Relaxed structures from a DFT study of Co(acac)2 adsorbed on Co/Si-terminated CoSi(100)

They can include metastable forms and reference structures, such as a clean host or a free molecule. Learned potentials proposed many of the starting structures, and made any amorphous part.

A slab (C10Co65H14O4Si64), relaxed in rev-vdW-DF2 with the first 64 atoms held:
157
Lattice="12.4992 0 0 0 12.4992 0 0 0 25" pbc="T T F"
Co 0 2.219 6
Co 6.25 2.219 6
Co 3.125 5.344 6
Co 9.374 5.344 6
Co 0 8.469 6
Co 6.25 8.469 6
Co 3.125 11.594 6
Co 9.374 11.594 6
Si 0.983 0 6.055
Si 7.232 0 6.055
Si 4.107 3.125 6.055
Si 10.357 3.125 6.055
Si 0.983 6.25 6.055
Si 7.232 6.25 6.055
Si 4.107 9.374 6.055
Si 10.357 9.374 6.055
Si 4.687 0.58 6.874
Si 10.937 0.58 6.874
Co 2.468 1.562 6.929
Co 8.718 1.562 6.929
Si 1.562 3.704 6.874
Si 7.812 3.704 6.874
Co 5.593 4.687 6.929
Co 11.842 4.687 6.929
Si 4.687 6.829 6.874
Si 10.937 6.829 6.874
Co 2.468 7.812 6.929
Co 8.718 7.812 6.929
Si 1.562 9.954 6.874
Si 7.812 9.954 6.874
Co 5.593 10.937 6.929
Co 11.842 10.937 6.929
Co 4.687 2.468 8.21
Co 10.937 2.468 8.21
Co 1.562 5.593 8.21
Co 7.812 5.593 8.21
Co 4.687 8.718 8.21
Co 10.937 8.718 8.21
Co 1.562 11.842 8.21
Co 7.812 11.842 8.21
Si 0.58 1.562 8.264
Si 6.829 1.562 8.264
Si 3.704 4.687 8.264
Si 9.954 4.687 8.264
Si 0.58 7.812 8.264
Si 6.829 7.812 8.264
Si 3.704 10.937 8.264
Si 9.954 10.937 8.264
Co 5.344 0 9.139
Co 11.594 0 9.139
Si 3.125 0.983 9.084
Si 9.374 0.983 9.084
Co 2.219 3.125 9.139
Co 8.469 3.125 9.139
Si 0 4.107 9.084
Si 6.25 4.107 9.084
Co 5.344 6.25 9.139
Co 11.594 6.25 9.139
Si 3.125 7.232 9.084
Si 9.374 7.232 9.084
Co 2.219 9.374 9.139
Co 8.469 9.374 9.139
Si 0 10.357 9.084
Si 6.25 10.357 9.084
Co 0.016 2.207 10.421
Co 6.264 2.218 10.428
Co 3.133 5.339 10.424
Co 9.385 5.335 10.43
Co 0.013 8.474 10.427
Co 6.264 8.469 10.427
Co 3.142 11.589 10.425
Co 9.396 11.602 10.429
Si 7.242 0.006 10.491
Si 4.106 3.123 10.488
Si 10.36 3.116 10.481
Si 0.982 6.244 10.492
Si 7.233 6.252 10.483
Si 4.112 9.375 10.494
Si 10.36 9.378 10.491
Si 0.987 12.497 10.487
Si 4.696 0.57 11.3
Si 10.961 0.562 11.332
Co 2.484 1.533 11.307
Si 1.563 3.688 11.299
Si 7.825 3.697 11.33
Co 5.6 4.667 11.3
Co 11.855 4.657 11.3
Si 4.688 6.822 11.299
Si 10.943 6.819 11.3
Co 2.484 7.777 11.309
Co 8.732 7.792 11.307
Si 1.586 9.938 11.295
Si 7.82 9.951 11.301
Co 5.616 10.916 11.315
Co 11.857 10.93 11.34
Co 8.727 1.566 11.354
Co 4.73 2.495 12.609
Co 10.969 2.467 12.586
Co 1.599 5.601 12.613
Co 7.837 5.624 12.599
Co 4.735 8.741 12.612
Co 10.982 8.731 12.607
Co 1.619 11.851 12.6
Co 7.865 11.87 12.607
Si 0.585 1.506 12.842
Si 6.85 1.561 12.799
Si 9.963 4.653 12.8
Si 0.609 7.771 12.847
Si 6.858 7.803 12.845
Si 9.976 10.922 12.816
Si 3.723 4.671 12.855
Si 3.745 10.919 12.85
Co 2.196 3.064 13.4
Si 6.295 4.092 13.449
Co 5.33 6.211 13.406
Co 11.568 6.181 13.407
Co 2.227 9.308 13.4
Co 8.463 9.328 13.411
Si 0.131 10.266 13.44
Co 5.341 12.458 13.414
Si 3.216 0.942 13.451
Si 9.459 0.939 13.519
Si 0.075 4.047 13.451
Si 3.222 7.188 13.476
Si 9.463 7.191 13.457
Si 6.356 10.333 13.479
Co 8.449 3.09 13.56
Co 11.614 12.358 13.56
O 8.703 3.411 15.614
H 7.844 6.022 15.615
Co 8.97 1.541 15.704
C 11.587 12.27 15.729
H 9.453 9.684 15.889
H 12.477 11.672 15.941
O 7.142 1.174 15.985
C 11.735 1.173 15.992
O 10.765 1.998 16.002
H 1.393 1.073 16.056
H 0.712 2.737 16.095
H 11.231 9.651 16.117
C 10.339 11.628 16.05
O 9.228 12.243 16.138
H 4.141 2.077 16.306
C 7.743 4.011 16.287
C 0.572 1.699 16.431
C 6.288 2.016 16.428
C 10.305 10.169 16.398
H 4.841 0.431 16.454
C 6.559 3.388 16.648
C 7.988 5.458 16.557
C 4.931 1.474 16.781
H 9.031 5.613 16.869
H 5.792 3.987 17.141
H 7.298 5.856 17.311
H 0.6 1.69 17.534
H 10.144 10.065 17.484
H 4.784 1.526 17.873

A slab (C10Co65H14O4Si64, net moment 0.9 μB), relaxed in rev-vdW-DF2 with the first 64 atoms held:
157
Lattice="12.4992 0 0 0 12.4992 0 0 0 25" pbc="T T F"
Co 0 2.219 6
Co 6.25 2.219 6
Co 3.125 5.344 6
Co 9.374 5.344 6
Co 0 8.469 6
Co 6.25 8.469 6
Co 3.125 11.594 6
Co 9.374 11.594 6
Si 0.983 0 6.055
Si 7.232 0 6.055
Si 4.107 3.125 6.055
Si 10.357 3.125 6.055
Si 0.983 6.25 6.055
Si 7.232 6.25 6.055
Si 4.107 9.374 6.055
Si 10.357 9.374 6.055
Si 4.687 0.58 6.874
Si 10.937 0.58 6.874
Co 2.468 1.562 6.929
Co 8.718 1.562 6.929
Si 1.562 3.704 6.874
Si 7.812 3.704 6.874
Co 5.593 4.687 6.929
Co 11.842 4.687 6.929
Si 4.687 6.829 6.874
Si 10.937 6.829 6.874
Co 2.468 7.812 6.929
Co 8.718 7.812 6.929
Si 1.562 9.954 6.874
Si 7.812 9.954 6.874
Co 5.593 10.937 6.929
Co 11.842 10.937 6.929
Co 4.687 2.468 8.21
Co 10.937 2.468 8.21
Co 1.562 5.593 8.21
Co 7.812 5.593 8.21
Co 4.687 8.718 8.21
Co 10.937 8.718 8.21
Co 1.562 11.842 8.21
Co 7.812 11.842 8.21
Si 0.58 1.562 8.264
Si 6.829 1.562 8.264
Si 3.704 4.687 8.264
Si 9.954 4.687 8.264
Si 0.58 7.812 8.264
Si 6.829 7.812 8.264
Si 3.704 10.937 8.264
Si 9.954 10.937 8.264
Co 5.344 0 9.139
Co 11.594 0 9.139
Si 3.125 0.983 9.084
Si 9.374 0.983 9.084
Co 2.219 3.125 9.139
Co 8.469 3.125 9.139
Si 0 4.107 9.084
Si 6.25 4.107 9.084
Co 5.344 6.25 9.139
Co 11.594 6.25 9.139
Si 3.125 7.232 9.084
Si 9.374 7.232 9.084
Co 2.219 9.374 9.139
Co 8.469 9.374 9.139
Si 0 10.357 9.084
Si 6.25 10.357 9.084
Co 0.016 2.216 10.425
Co 6.257 2.215 10.433
Co 3.132 5.334 10.431
Co 9.382 5.333 10.423
Co 0.01 8.465 10.424
Co 6.261 8.467 10.426
Co 3.147 11.608 10.434
Co 9.393 11.603 10.427
Si 0.993 0.002 10.489
Si 7.24 -0.001 10.485
Si 4.109 3.127 10.504
Si 10.357 3.127 10.484
Si 0.981 6.248 10.486
Si 7.229 6.241 10.494
Si 4.109 9.381 10.495
Si 10.356 9.37 10.492
Si 4.716 0.586 11.305
Si 10.97 0.569 11.283
Co 2.485 1.572 11.336
Co 8.736 1.563 11.334
Si 1.571 3.694 11.33
Si 7.825 3.685 11.319
Co 5.6 4.654 11.321
Co 11.845 4.665 11.295
Si 4.687 6.825 11.288
Si 10.931 6.816 11.297
Co 2.476 7.79 11.303
Co 8.727 7.781 11.308
Si 1.57 9.944 11.303
Si 7.819 9.942 11.304
Co 5.612 10.925 11.32
Co 11.867 10.903 11.307
Co 10.986 2.487 12.606
Co 1.581 5.603 12.603
Co 7.827 5.557 12.6
Co 4.735 8.75 12.612
Co 10.979 8.727 12.608
Co 1.611 11.861 12.607
Co 7.867 11.864 12.599
Co 4.744 2.515 12.675
Si 0.598 1.542 12.813
Si 6.852 1.563 12.767
Si 3.692 4.658 12.838
Si 9.998 10.896 12.841
Si 9.959 4.642 12.859
Si 0.603 7.789 12.852
Si 6.864 7.778 12.859
Si 3.751 10.918 12.86
Si 3.235 0.91 13.405
Si 9.521 0.873 13.408
Si 0.036 4.09 13.433
Co 5.312 6.218 13.37
Co 11.563 6.202 13.408
Si 3.211 7.197 13.44
Co 2.212 9.323 13.406
Co 8.461 9.317 13.406
Co 11.609 12.436 13.392
Co 5.354 12.469 13.439
Si 9.451 7.178 13.458
Si 0.099 10.309 13.476
Si 6.352 10.322 13.471
Co 2.169 3.013 13.592
Co 8.486 2.997 13.604
Si 6.295 4.097 13.569
O 6.45 3.859 15.348
C 7.869 3.655 15.409
C 8.361 2.328 15.639
Co 5.099 2.548 15.692
H 8.217 5.766 15.678
C 1.97 2.843 15.767
H 7.943 11.569 15.794
H 0.677 0.483 15.889
O 6.295 1.11 15.856
C 7.566 1.168 15.948
H 9.388 2.279 16.014
H 0.897 2.936 15.95
C 2.744 4.03 15.951
O 4.027 4.036 15.962
H 1.057 5.392 15.957
H 2.669 6.176 16.026
C 2.528 1.565 16.114
H 9.621 4.734 16.066
C 8.525 4.809 16.118
O 3.781 1.332 16.214
H 2.091 11.973 16.34
H 9.333 0.002 16.431
C 2.077 5.311 16.356
C 8.239 12.418 16.434
C 1.601 0.445 16.487
H 8.213 4.802 17.178
H 2.029 5.336 17.459
H 7.888 12.195 17.455
H 1.327 0.544 17.552

A slab (C10Co65H14O4Si64, net moment 0.9 μB), relaxed in rev-vdW-DF2 with the first 64 atoms held:
157
Lattice="12.4992 0 0 0 12.4992 0 0 0 25" pbc="T T F"
Co 0 2.219 6
Co 6.25 2.219 6
Co 3.125 5.344 6
Co 9.374 5.344 6
Co 0 8.469 6
Co 6.25 8.469 6
Co 3.125 11.594 6
Co 9.374 11.594 6
Si 0.983 0 6.055
Si 7.232 0 6.055
Si 4.107 3.125 6.055
Si 10.357 3.125 6.055
Si 0.983 6.25 6.055
Si 7.232 6.25 6.055
Si 4.107 9.374 6.055
Si 10.357 9.374 6.055
Si 4.687 0.58 6.874
Si 10.937 0.58 6.874
Co 2.468 1.562 6.929
Co 8.718 1.562 6.929
Si 1.562 3.704 6.874
Si 7.812 3.704 6.874
Co 5.593 4.687 6.929
Co 11.842 4.687 6.929
Si 4.687 6.829 6.874
Si 10.937 6.829 6.874
Co 2.468 7.812 6.929
Co 8.718 7.812 6.929
Si 1.562 9.954 6.874
Si 7.812 9.954 6.874
Co 5.593 10.937 6.929
Co 11.842 10.937 6.929
Co 4.687 2.468 8.21
Co 10.937 2.468 8.21
Co 1.562 5.593 8.21
Co 7.812 5.593 8.21
Co 4.687 8.718 8.21
Co 10.937 8.718 8.21
Co 1.562 11.842 8.21
Co 7.812 11.842 8.21
Si 0.58 1.562 8.264
Si 6.829 1.562 8.264
Si 3.704 4.687 8.264
Si 9.954 4.687 8.264
Si 0.58 7.812 8.264
Si 6.829 7.812 8.264
Si 3.704 10.937 8.264
Si 9.954 10.937 8.264
Co 5.344 0 9.139
Co 11.594 0 9.139
Si 3.125 0.983 9.084
Si 9.374 0.983 9.084
Co 2.219 3.125 9.139
Co 8.469 3.125 9.139
Si 0 4.107 9.084
Si 6.25 4.107 9.084
Co 5.344 6.25 9.139
Co 11.594 6.25 9.139
Si 3.125 7.232 9.084
Si 9.374 7.232 9.084
Co 2.219 9.374 9.139
Co 8.469 9.374 9.139
Si 0 10.357 9.084
Si 6.25 10.357 9.084
Co 0.015 2.215 10.425
Co 6.257 2.214 10.432
Co 3.132 5.334 10.431
Co 9.382 5.333 10.423
Co 0.01 8.464 10.424
Co 6.26 8.466 10.426
Co 3.147 11.607 10.434
Co 9.393 11.602 10.427
Si 0.993 0.001 10.489
Si 4.108 3.127 10.503
Si 10.357 3.127 10.484
Si 0.98 6.248 10.486
Si 7.228 6.24 10.495
Si 4.109 9.381 10.495
Si 10.356 9.37 10.492
Si 7.241 12.497 10.484
Si 4.716 0.585 11.305
Si 10.97 0.569 11.283
Co 2.484 1.571 11.336
Co 8.736 1.562 11.334
Si 1.57 3.693 11.33
Si 7.825 3.685 11.32
Co 5.6 4.654 11.321
Co 11.845 4.664 11.296
Si 4.687 6.825 11.288
Si 10.93 6.815 11.298
Co 2.476 7.789 11.303
Co 8.726 7.78 11.309
Si 1.57 9.943 11.303
Si 7.819 9.941 11.304
Co 5.612 10.925 11.32
Co 11.867 10.903 11.307
Co 10.985 2.486 12.606
Co 1.581 5.601 12.604
Co 7.826 5.554 12.602
Co 4.735 8.749 12.612
Co 10.978 8.726 12.608
Co 1.611 11.86 12.607
Co 7.867 11.863 12.597
Co 4.742 2.513 12.671
Si 0.596 1.541 12.812
Si 6.851 1.561 12.764
Si 3.691 4.657 12.838
Si 9.998 10.895 12.84
Si 9.957 4.64 12.861
Si 0.603 7.787 12.852
Si 6.864 7.777 12.86
Si 3.751 10.917 12.86
Si 3.235 0.908 13.403
Si 9.521 0.872 13.408
Si 0.035 4.089 13.434
Co 5.311 6.216 13.37
Co 11.562 6.202 13.408
Si 3.21 7.196 13.441
Co 2.211 9.322 13.407
Co 8.461 9.316 13.406
Co 11.608 12.435 13.392
Co 5.355 12.468 13.441
Si 9.45 7.177 13.459
Si 0.098 10.308 13.476
Si 6.351 10.321 13.47
Co 2.168 3.01 13.594
Co 8.482 2.993 13.605
Si 6.291 4.094 13.568
O 6.434 3.838 15.345
C 7.854 3.64 15.41
C 8.351 2.314 15.64
Co 5.088 2.518 15.682
H 8.193 5.752 15.681
H 8.007 11.571 15.73
O 6.291 1.085 15.845
C 1.957 2.791 15.764
H 0.697 0.405 15.872
C 7.561 1.149 15.944
H 0.882 2.877 15.944
C 2.722 3.985 15.939
H 9.377 2.27 16.018
O 4.007 3.999 15.954
H 1.015 5.322 15.989
H 2.615 6.131 15.987
C 2.524 1.52 16.12
H 9.599 4.724 16.076
C 8.502 4.795 16.123
O 3.778 1.295 16.212
C 2.05 5.262 16.35
H 2.111 11.928 16.392
C 8.237 12.399 16.424
H 9.327 0.011 16.491
C 1.603 0.396 16.499
H 8.185 4.787 17.181
H 7.828 12.122 17.408
H 2.044 5.301 17.453
H 1.294 0.521 17.551

A slab (C10Co65H14O4Si64), relaxed in rev-vdW-DF2 with the first 64 atoms held:
157
Lattice="12.4992 0 0 0 12.4992 0 0 0 25" pbc="T T F"
Co 0 2.219 6
Co 6.25 2.219 6
Co 3.125 5.344 6
Co 9.374 5.344 6
Co 0 8.469 6
Co 6.25 8.469 6
Co 3.125 11.594 6
Co 9.374 11.594 6
Si 0.983 0 6.055
Si 7.232 0 6.055
Si 4.107 3.125 6.055
Si 10.357 3.125 6.055
Si 0.983 6.25 6.055
Si 7.232 6.25 6.055
Si 4.107 9.374 6.055
Si 10.357 9.374 6.055
Si 4.687 0.58 6.874
Si 10.937 0.58 6.874
Co 2.468 1.562 6.929
Co 8.718 1.562 6.929
Si 1.562 3.704 6.874
Si 7.812 3.704 6.874
Co 5.593 4.687 6.929
Co 11.842 4.687 6.929
Si 4.687 6.829 6.874
Si 10.937 6.829 6.874
Co 2.468 7.812 6.929
Co 8.718 7.812 6.929
Si 1.562 9.954 6.874
Si 7.812 9.954 6.874
Co 5.593 10.937 6.929
Co 11.842 10.937 6.929
Co 4.687 2.468 8.21
Co 10.937 2.468 8.21
Co 1.562 5.593 8.21
Co 7.812 5.593 8.21
Co 4.687 8.718 8.21
Co 10.937 8.718 8.21
Co 1.562 11.842 8.21
Co 7.812 11.842 8.21
Si 0.58 1.562 8.264
Si 6.829 1.562 8.264
Si 3.704 4.687 8.264
Si 9.954 4.687 8.264
Si 0.58 7.812 8.264
Si 6.829 7.812 8.264
Si 3.704 10.937 8.264
Si 9.954 10.937 8.264
Co 5.344 0 9.139
Co 11.594 0 9.139
Si 3.125 0.983 9.084
Si 9.374 0.983 9.084
Co 2.219 3.125 9.139
Co 8.469 3.125 9.139
Si 0 4.107 9.084
Si 6.25 4.107 9.084
Co 5.344 6.25 9.139
Co 11.594 6.25 9.139
Si 3.125 7.232 9.084
Si 9.374 7.232 9.084
Co 2.219 9.374 9.139
Co 8.469 9.374 9.139
Si 0 10.357 9.084
Si 6.25 10.357 9.084
Co 0.017 2.227 10.43
Co 6.266 2.227 10.43
Co 3.145 5.345 10.424
Co 9.401 5.345 10.421
Co 0.004 8.46 10.428
Co 6.263 8.461 10.427
Co 3.132 11.592 10.424
Co 9.385 11.585 10.428
Si 0.979 -0.001 10.492
Si 4.113 3.13 10.494
Si 10.366 3.127 10.494
Si 0.984 6.25 10.484
Si 7.241 6.251 10.479
Si 4.107 9.375 10.479
Si 10.351 9.357 10.503
Si 7.234 12.498 10.491
Si 4.691 0.574 11.3
Si 10.943 0.567 11.304
Co 2.486 1.532 11.31
Co 8.74 1.532 11.311
Si 1.59 3.696 11.291
Si 7.839 3.69 11.29
Co 5.596 4.698 11.334
Co 11.862 4.688 11.335
Si 4.701 6.822 11.328
Si 10.948 6.808 11.349
Co 2.477 7.788 11.296
Co 8.736 7.769 11.34
Si 1.56 9.944 11.293
Si 7.824 9.94 11.304
Co 5.602 10.917 11.297
Co 11.846 10.905 11.308
Co 4.732 2.491 12.611
Co 10.989 2.487 12.612
Co 1.638 5.615 12.598
Co 7.866 5.591 12.574
Co 4.713 8.743 12.592
Co 10.943 8.7 12.627
Co 1.6 11.855 12.61
Co 7.858 11.87 12.612
Si 6.864 1.54 12.846
Si 9.991 4.679 12.834
Si 0.584 7.779 12.823
Si 6.83 7.769 12.782
Si 3.724 10.919 12.845
Si 0.618 1.537 12.853
Si 3.751 4.679 12.858
Si 9.974 10.894 12.869
Co 2.231 3.075 13.394
Co 8.474 3.067 13.404
Si 0.129 4.045 13.428
Si 6.361 4.05 13.414
Si 3.189 7.216 13.442
Co 2.192 9.323 13.406
Co 8.43 9.313 13.408
Si 0.073 10.3 13.442
Si 6.333 10.324 13.423
Co 11.584 12.441 13.406
Co 5.332 12.45 13.403
Si 3.221 0.942 13.475
Si 9.477 0.941 13.47
Co 5.357 6.186 13.578
Co 11.636 6.15 13.562
Si 9.403 7.12 13.605
C 5.489 6.543 15.74
C 11.859 6.468 15.689
H 0.449 6.425 15.796
Co 8.716 6.613 15.839
H 4.415 9.047 15.757
O 7.465 5.239 16.041
C 6.191 5.322 16.009
C 11.161 5.254 16.016
H 4.428 6.535 16.003
C 6.154 7.793 16.004
O 7.416 7.955 16.022
H 0.6 8.837 15.986
H 11.444 3.118 16.108
H 4.402 4.095 16.124
O 9.893 5.191 16.109
C 11.267 7.712 16.117
H 5.946 3.189 16.243
H 0.471 4.063 16.245
O 10.016 7.904 16.231
H 5.899 9.904 16.317
C 5.316 8.976 16.387
C 11.903 4.036 16.502
C 5.429 4.121 16.511
H 11.649 9.794 16.467
C 12.161 8.828 16.562
H 4.987 8.85 17.434
H 11.807 4.01 17.601
H 5.392 4.179 17.613
H 12.421 8.673 17.624
